Relaxed structures: amorphous La40Sr36Zr24 oxide

A learned potential made each cell by melting and quenching, and DFT then relaxed it at 0 K.

A cell of the glass, with its volume free (La16O59Sr15Zr10), relaxed in r2SCAN+rVV10:
100
Lattice="11.8789 0 0 0 11.8789 0 0 0 11.8789" pbc="T T T"
Sr 4.612 3.215 0.148
Sr 9.66 0.269 0.238
O 6.856 1.896 0.263
O 1.951 3.499 0.321
O 10.331 9.153 0.386
O 7.046 4.522 0.569
O 1.375 8.224 0.567
O 7.577 11.048 0.732
O 0.088 11.345 0.711
O 4.181 6.777 0.843
O 7.735 7.508 0.768
O 4.434 10.907 1.202
O 10.408 5.541 1.545
O 9.782 2.255 1.573
O 3.644 1.726 1.757
O 1.486 5.363 2.338
Sr 7.413 2.751 2.413
La 7.993 5.879 2.391
La 7.131 9.525 2.416
La 1.926 2.923 2.746
Zr 4.505 0.241 2.924
Sr 11.51 10.176 2.904
Zr 11.516 5.741 3.213
Sr 3.703 6.052 3.175
Zr 10.504 1.997 3.363
O 5.985 1.404 3.536
O 0.048 0.685 3.654
O 11.547 3.64 3.685
O 6.174 4.911 3.685
O 11.565 7.75 3.704
O 9.035 10.088 3.677
O 7.351 7.621 3.785
O 5.613 10.557 3.873
O 3.065 0.428 4.24
O 9.699 5.732 4.313
O 3.078 3.901 4.4
O 2.868 7.824 4.391
O 8.973 2.126 4.545
La 9.411 8.087 4.98
Sr 7.487 11.867 5.029
O 1.056 9.999 5.062
Sr 5.281 3.05 5.157
Zr 1.095 7.97 5.285
Sr 3.718 9.888 5.282
O 0.773 5.741 5.482
La 6.14 6.538 5.543
La 1.212 0.429 5.801
La 10.387 3.907 6.115
Zr 2.237 4.367 6.241
O 0.791 2.957 6.404
O 4.203 5.516 6.485
O 6.148 1.357 6.634
O 11.165 8.217 6.629
O 7.853 7.582 6.712
O 7.235 4.869 6.882
O 4.772 8.434 6.942
O 8.201 10.532 7.083
O 2.948 11.409 7.067
O 2.019 7.937 7.176
O 3.556 2.988 7.348
O 9.999 2.15 7.598
O 10.092 5.509 7.77
O 11.823 11.606 7.864
Zr 3.668 6.984 8.007
La 10.156 9.803 8.046
La 4.451 0.862 8.084
O 2.12 5.372 8.1
Sr 7.874 0.921 8.194
Zr 8.25 6.157 8.178
La 6.495 9.147 8.269
La 5.475 4.208 8.361
La 0.198 6.67 8.4
Sr 1.822 9.931 8.521
O 5.809 6.651 8.636
Zr 10.921 1.161 9.034
O 6.094 11.322 9.131
O 8.684 7.891 9.283
O 6.573 2.507 9.523
Sr 2.235 3.36 9.528
O 11.717 8.78 9.658
O 9.705 11.519 9.729
O 3.104 7.645 9.817
O 7.753 5.077 9.874
O 0.462 1.879 10.191
O 4.251 4.813 10.292
O 3.912 1.48 10.371
O 9.531 2.352 10.519
O 0.123 5.587 10.56
O 5.817 8.933 10.769
O 2.108 10.437 10.804
Zr 7.78 3.246 10.895
La 5.989 6.518 11.119
Sr 8.249 9.401 11.099
La 5.768 0.029 11.342
Sr 10.073 6.895 11.455
Zr 0.283 9.597 11.53
Sr 2.051 0.738 11.807
Sr 11.308 3.569 11.798
La 2.091 5.951 11.832
La 3.662 9.021 11.831

A cell of the glass, with its volume free (La16O58Sr14Zr10), relaxed in r2SCAN+rVV10:
98
Lattice="11.7386 0 0 0 11.7386 0 0 0 11.7386" pbc="T T T"
La 3.743 5.248 0.426
O 10.15 10.105 0.399
Zr 1.243 2.441 0.499
O 0.59 0.332 0.632
Sr 7.081 2.724 0.861
O 6.302 0.448 1.133
O 10.999 3.455 1.091
O 10.691 6.604 1.084
O 5.783 6.677 1.286
O 3.501 10.367 1.345
O 2.947 7.278 1.388
O 9.162 0.895 1.467
O 1.985 4.104 1.524
O 2.747 1.39 1.649
Zr 9.632 4.959 1.634
O 5.234 3.884 1.725
O 7.169 9.52 1.765
Zr 10.709 11.455 1.89
O 0.602 9.8 2.154
La 9.23 8.482 2.28
Zr 1.992 11.344 2.271
La 4.919 8.588 2.439
Sr 0.966 6.107 2.594
O 8.309 3.643 2.749
O 8.575 6.35 2.825
Sr 3.55 3.032 3.189
La 6.46 5.286 3.19
La 7.245 11.502 3.189
O 0.252 0.618 3.298
O 9.579 10.615 3.395
Sr 10.376 2.523 3.554
O 10.995 7.791 3.739
O 10.82 4.949 3.898
Zr 0.777 9.079 4.092
O 2.385 10.674 4.14
O 5.349 7.095 4.159
O 5.979 1.287 4.314
O 5.778 9.935 4.322
O 1.957 7.614 4.379
Zr 9.63 6.454 4.77
O 8.579 8.246 4.911
O 5.077 4.071 5.012
O 2.338 4.392 5.036
O 3.068 1.642 5.129
La 4.454 11.534 5.406
O 8.066 5.347 5.547
La 7.057 2.889 5.609
Sr 3.52 6.405 5.558
O 11.363 2.409 5.705
La 1.074 0.504 5.776
O 0.121 9.852 5.835
La 6.516 8.087 5.896
Sr 9.423 10.382 5.883
O 8.447 1.084 6.168
La 0.376 4.529 6.182
Zr 3.578 3.245 6.306
O 10.692 6.545 6.526
O 7.221 10.025 7.155
O 3.137 11.241 7.186
O 5.141 2.132 7.311
O 4.465 7.747 7.368
O 1.928 2.971 7.461
La 0.43 8.283 7.602
Sr 10.201 1.941 7.684
O 1.917 6.419 7.681
O 4.211 4.675 7.781
Sr 8.833 5.488 7.879
O 0.157 0.242 7.992
O 7.476 3.461 8.173
Sr 7.166 0.662 8.339
O 7.335 7.325 8.393
O 9.985 9.156 8.447
O 10.726 4.177 8.559
Sr 4.599 9.834 8.644
Zr 3.807 6.458 8.835
Zr 8.024 9.098 8.833
Sr 2.366 1.04 8.895
Zr 5.64 3.493 8.911
Sr 1.271 4.276 9.403
O 6.702 10.49 9.743
O 9.218 0.604 9.818
O 0.774 9.042 9.854
O 5.282 5.174 10.072
La 11.352 11.339 10.103
O 5.872 2.037 10.237
O 4.548 7.914 10.208
O 3.304 10.987 10.317
O 0.273 2.106 10.409
O 2.46 6.19 10.356
Sr 9.834 2.961 10.659
O 8.316 8.476 10.814
O 2.808 2.729 10.931
Sr 10.651 7.952 10.898
La 6.774 6.756 11.041
La 2.625 8.757 11.358
La 7.892 10.929 11.634
La 4.325 0.702 11.703
O 8.432 4.821 11.732

A cell of the glass, with its volume free (La16O57Sr15Zr9), relaxed in r2SCAN+rVV10:
97
Lattice="11.7886 0 0 0 11.7886 0 0 0 11.7886" pbc="T T T"
O 6.73 11.25 0.23
O 1.34 3.997 0.277
Sr 7.941 5.897 0.323
Zr 7.857 9.515 0.375
O 9.138 1.741 0.631
O 9.653 10.61 0.633
O 6.294 2.912 0.705
O 4.027 5.464 0.697
Zr 1.999 5.798 0.741
O 6.573 7.968 0.918
O 11.711 1.219 1.067
O 0.116 6.725 1.077
La 5.269 0.969 1.387
O 9.789 4.58 1.351
La 2.82 10.218 1.375
O 3.683 2.602 1.534
La 11.25 8.956 1.547
Zr 10.055 0.394 1.866
O 3.984 8.214 1.915
La 1.592 2.378 2.326
La 8.056 3.155 2.31
O 6.877 5.248 2.576
O 7.785 9.574 2.587
La 4.752 4.33 2.673
Zr 5.829 8.75 2.69
O 2.041 5.612 2.807
O 2.41 0.192 2.85
O 1.448 9.051 2.858
O 5.097 10.652 2.932
La 11.132 5.448 2.975
O 10.903 10.713 3.153
O 8.994 1.094 3.418
O 6.137 2.201 3.655
La 2.927 7.505 3.796
O 0.105 3.453 3.888
Sr 7.057 11.559 4.104
O 3.274 3.241 4.208
O 9.889 6.898 4.24
O 5.412 7.688 4.326
Sr 3.914 1.029 4.598
O 8.486 3.752 4.581
La 0.974 10.879 4.596
Sr 7.528 6.055 4.728
Sr 9.383 9.291 4.789
Sr 10.297 2.149 5.253
O 2.864 9.307 5.511
O 1.541 1.191 5.584
Zr 6.972 2.865 5.621
La 1.741 3.717 5.726
O 0.151 9.024 5.868
O 7.27 10.091 5.918
O 6.082 4.495 6.133
O 1.636 6.249 6.055
O 5.865 1.146 6.196
O 10.547 11.428 6.376
Sr 10.751 6.43 6.51
Sr 5.039 9.352 6.655
Zr 1.79 8.092 6.757
O 11.299 3.638 6.919
O 8.41 2.504 7.102
O 9.589 8.424 7.108
Sr 8.181 11.769 7.478
Zr 10.989 9.892 7.623
O 8.838 5.537 7.68
Sr 0.653 1.467 7.89
O 2.631 2.973 7.945
O 3.307 7.954 8.053
La 4.546 1.372 8.169
Zr 9.805 3.852 8.397
O 0.465 8.14 8.377
La 6.506 4.829 8.59
O 4.122 10.761 8.604
O 0.681 10.951 8.684
Sr 2.283 5.418 8.769
O 6.524 0.206 9.078
La 8.37 8.101 9.06
O 9.628 10.264 9.084
O 5.717 2.846 9.29
O 10.555 1.998 9.449
O 11.248 4.902 9.529
O 4.439 5.389 9.588
La 2.269 9.478 9.648
O 6.9 6.576 10.012
O 8.585 3.981 10.086
O 6.813 9.299 10.272
Zr 5.432 10.85 10.286
Sr 11.438 7.07 10.472
Sr 7.542 1.854 10.578
Sr 11.018 11.545 10.595
O 2.129 6.926 10.814
Sr 4.114 3.377 11.037
La 4.824 7.205 11.014
O 4.362 0.685 11.054
O 4.013 9.529 11.163
La 10.812 3.305 11.425
O 9.237 8.055 11.398
O 0.856 9.817 11.719

A cell of the glass, with its volume free (La16O58Sr14Zr10), relaxed in r2SCAN+rVV10:
98
Lattice="11.6511 0 0 0 11.6511 0 0 0 11.6511" pbc="T T T"
Zr 5.4 3.639 0.773
O 1.254 6.246 0.753
Sr 6.63 0.726 0.859
La 3.183 1.121 0.94
O 7.479 3.387 0.894
Sr 0.771 3.769 0.932
O 3.245 3.569 1.041
O 10.643 7.432 1.106
Sr 3.568 6.295 1.224
Sr 0.567 9.557 1.15
O 9.974 10.374 1.172
Sr 10.286 1.048 1.323
La 8.647 5.888 1.322
O 4.655 10.87 1.321
O 7.741 8.115 1.718
O 5.506 5.154 2.058
O 1.979 11.254 2.334
O 5.347 2.217 2.401
O 8.244 0.909 2.581
Zr 0.321 6.54 2.613
O 10.638 4.952 2.661
O 0.606 2.18 2.772
O 1.852 5.245 3.106
O 4.075 7.715 3.114
La 8.539 10.146 3.135
O 1.212 8.271 3.157
La 7.613 3.057 3.41
La 3.936 9.913 3.434
O 7.928 5.416 3.523
Sr 3.783 3.673 3.621
La 6.255 7.095 3.752
Zr 1.3 0.575 3.984
O 11.09 11.307 4.056
O 6.214 9.674 4.168
La 11.647 3.743 4.413
O 9.614 8.641 4.445
O 2.917 1.695 4.79
La 2.737 6.732 4.909
O 9.553 2.621 5.003
O 4.713 5.606 4.955
O 0.175 6.382 4.951
Sr 6.143 0.473 5.063
O 2.002 10.619 5.106
Sr 9.383 6.373 5.16
La 0.1 9.041 5.233
O 8.461 11.506 5.257
O 6.518 2.93 5.579
Zr 10.233 0.617 5.749
O 0.436 1.691 5.671
O 2.037 4.283 5.978
O 3.62 8.581 6.029
O 7.317 7.332 6.314
O 4.581 11.186 6.475
Sr 8.593 9.535 6.557
Zr 2.261 2.296 6.716
O 10.83 10.569 6.827
La 5.208 4.637 6.964
Zr 2.819 10.423 7.024
La 8.324 3.043 7.077
O 9.836 4.866 7.225
O 10.376 7.838 7.241
La 5.605 8.831 7.246
La 0.398 5.239 7.511
O 1.336 8.953 7.59
O 9.722 1.247 7.712
O 2.075 0.512 7.837
O 3.921 2.818 7.793
O 7.15 10.9 7.969
O 0.976 3.073 8.241
O 4.64 6.53 8.273
O 7.075 4.796 8.351
La 8.51 6.62 8.384
Sr 5.125 0.827 8.652
Zr 11.219 9.059 8.652
O 3.98 9.88 8.783
O 7.317 1.9 8.992
Zr 8.406 0.22 9.259
La 0.042 1.149 9.268
Sr 2.743 7.813 9.315
O 6.798 8.14 9.287
O 1.219 5.868 9.527
O 10.038 10.474 9.458
O 10.077 7.64 9.842
Sr 2.924 3.519 9.977
Zr 5.779 6.397 10.015
Sr 8.454 3.604 10.393
O 0.711 8.677 10.423
O 9.731 1.459 10.582
O 4.911 4.71 10.742
O 7.66 6.058 10.826
O 7.481 10.894 10.842
Sr 5.304 9.718 10.876
Zr 11.524 6.609 10.952
O 4.508 7.532 11.05
O 1.334 1.749 11.126
O 4.822 1.791 11.087
O 10.476 4.928 11.209
La 8.813 9.012 11.381

A cell of the glass, with its volume free (La16O59Sr15Zr10), relaxed in r2SCAN+rVV10:
100
Lattice="11.8424 0 0 0 11.8424 0 0 0 11.8424" pbc="T T T"
O 7.043 11.146 0.378
O 0.897 6.041 0.722
Sr 10.255 6.729 0.723
La 4.35 10.28 0.729
Sr 10.436 10.762 0.726
Sr 6.657 3.394 0.882
O 8.78 4.814 0.928
La 1.692 0.921 0.965
Sr 10.469 3.045 1.104
Zr 5.545 6.608 1.085
Zr 7.466 9.231 1.169
La 2.456 4.433 1.416
La 1.459 8.285 1.426
O 3.641 6.89 1.545
O 8.649 1.425 1.687
O 2.595 10.805 2.141
O 11.534 0.606 2.188
O 6.855 7.637 2.307
Zr 7.054 0.377 2.379
O 5.673 5.074 2.488
O 11.424 9.289 2.492
O 2.69 2.165 2.646
O 5.736 1.795 2.697
O 0.386 3.797 2.674
O 8.637 9.916 2.683
O 5.765 10.545 2.698
O 10.133 6.87 3.034
Sr 8.074 5.767 3.321
O 2.781 4.77 3.623
Sr 0.818 10.876 3.839
Sr 4.021 0.21 3.937
O 1.94 7.905 3.919
La 9.923 0.933 3.969
Sr 0.336 5.992 3.961
La 3.912 6.928 4.04
Zr 10.076 8.661 3.983
Zr 1.517 2.968 4.159
O 7.714 0.239 4.258
La 5.089 3.609 4.475
La 6.952 9.769 4.763
O 0.364 1.51 5.062
O 8.395 7.912 5.14
O 10.466 10.579 5.077
O 9.32 2.783 5.286
O 7.139 4.785 5.281
O 3.147 2.425 5.409
O 11.227 7.727 5.361
O 5.219 8.31 5.364
O 0.791 4.291 5.675
O 2.297 10.849 5.729
O 4.428 5.496 5.924
O 5.303 11.4 5.883
O 6.212 2.33 6.238
Sr 1.128 8.769 6.433
Zr 7.855 3.516 6.645
La 11.077 3.019 6.823
La 6.29 6.694 6.792
La 2.111 0.882 6.938
Zr 6.627 0.487 7.037
Sr 9.798 6.918 7.009
O 7.722 10.608 6.993
Sr 4.127 9.686 7.143
Sr 2.709 4.354 7.201
O 9.481 4.535 7.523
La 9.97 11.079 7.467
O 8.413 1.451 7.756
O 11.737 0.895 8.112
O 6.795 4.712 8.073
O 11.217 9.167 8.242
O 5.494 8.11 8.372
O 3.615 2.288 8.469
O 2.353 8.49 8.462
O 3.04 11.417 8.579
O 0.63 3.536 8.712
O 8.571 7.759 8.857
O 6.008 0.186 9.019
O 3.035 5.296 9.496
Sr 7.04 9.453 9.541
La 5.122 3.975 9.595
O 9.313 10.611 9.727
Zr 4.18 0.871 9.761
Sr 8.597 4.989 9.874
Zr 10.152 8.574 9.886
La 1.491 10.084 9.907
Zr 0.041 1.929 9.96
Sr 3.954 7.438 10.007
O 10.714 6.501 10.052
La 0.866 5.306 10.211
La 8.132 1.06 10.253
O 7.221 3.009 10.404
O 10.088 2.447 10.482
O 0.281 0.219 11.004
O 4.602 2.3 11.132
O 3.186 11.715 11.225
O 5.663 5.457 11.342
O 11.649 8.961 11.318
O 0.967 3.037 11.515
O 2.763 8.952 11.489
O 8.849 8.636 11.733
O 5.803 8.468 11.819

A cell of the glass, with its volume free (La18O62Sr15Zr10), relaxed in r2SCAN+rVV10:
105
Lattice="12.0301 0 0 0 12.0301 0 0 0 12.0301" pbc="T T T"
O 3.756 4.079 0.168
O 1.989 0.164 0.474
La 2.123 2.525 0.504
La 11.558 5.177 0.505
O 11.707 2.297 0.697
O 7.627 7.176 0.7
Sr 11.506 11.664 0.698
O 9.827 9.898 0.753
Zr 5.409 7.125 0.858
O 5.457 9.095 1.04
O 3.329 6.825 1.058
La 8.062 0.43 1.779
O 11.329 7.053 1.873
O 5.726 0.043 1.96
Sr 7.998 4.838 1.969
O 1.043 4.227 2.225
Sr 1.545 8.321 2.378
La 9.473 8.459 2.404
O 10.247 4.214 2.467
La 3.45 4.849 2.474
O 5.666 5.892 2.462
O 7.298 2.531 2.591
O 7.658 10.11 2.56
O 0.46 10.528 2.562
O 3.464 2.445 2.692
Zr 11.512 2.601 2.675
Sr 2.615 11.699 2.735
Zr 5.599 10.215 2.775
O 10.21 0.975 2.889
O 3.651 9.327 3.172
O 0.899 1.272 3.421
La 5.392 1.663 3.63
La 11.364 5.719 4.083
O 8.545 6.426 4.065
O 10.223 9.585 4.289
O 4.604 11.473 4.331
La 11.582 11.59 4.282
O 1.03 7.163 4.506
O 5.997 9.131 4.534
Sr 8.708 2.301 4.626
O 11.677 3.422 4.633
O 7.419 0.153 4.664
La 5.713 6.774 4.713
O 3.893 4.892 4.827
Sr 2.096 2.77 4.953
Zr 3.831 9.642 5.24
La 8.142 10.093 5.253
O 1.877 10.348 5.303
Zr 8.671 6.207 6.023
O 6.797 2.518 6.074
O 4.149 7.783 6.095
O 10.252 1.273 6.207
O 3.896 1.698 6.218
O 9.423 4.236 6.196
O 10.629 6.756 6.24
La 11.914 8.804 6.179
Sr 2.348 6.217 6.334
O 6.703 5.57 6.432
La 5.914 0.393 6.607
Zr 11.279 3.03 6.633
O 7.925 8.032 6.658
Sr 4.915 3.781 6.759
O 0.934 4.331 6.917
O 4.418 10.592 6.962
O 0.712 1.587 7.098
O 9.91 9.988 7.067
Sr 2.381 11.862 7.177
O 1.044 7.627 7.772
La 8.109 3.095 7.943
O 7.229 10.774 7.938
O 0.593 10.259 8.014
La 10.876 11.919 8.153
Zr 8.551 9.05 8.405
Sr 5.404 6.52 8.482
O 10.842 3.544 8.564
Sr 11.496 5.984 8.592
O 6.441 1.476 8.834
O 3.632 4.591 8.837
O 9.177 1.261 8.944
La 1.568 3.062 8.908
La 5.087 9.841 9.113
O 6.913 4.542 9.259
O 9.603 7.466 9.298
Zr 1.631 8.869 9.308
O 3.47 7.951 9.422
O 2.925 10.673 9.375
O 6.938 8.277 9.509
Zr 7.698 0.079 9.762
O 9.169 10.43 9.833
O 0.201 0.884 10.016
O 2.932 1.65 10.222
Sr 5.094 3.066 10.339
O 0.778 7.313 10.489
La 7.937 6.175 10.58
O 6.177 11.106 10.626
Zr 1.849 11.888 10.565
Sr 10.274 2.463 10.757
La 2.888 5.97 10.848
O 1.057 4.279 10.861
O 0.741 10.129 10.873
Sr 10.864 8.764 10.999
O 5.432 6.309 11.081
O 8.456 0.764 11.58
O 9.493 4.779 11.605
Sr 7.523 9.616 11.888
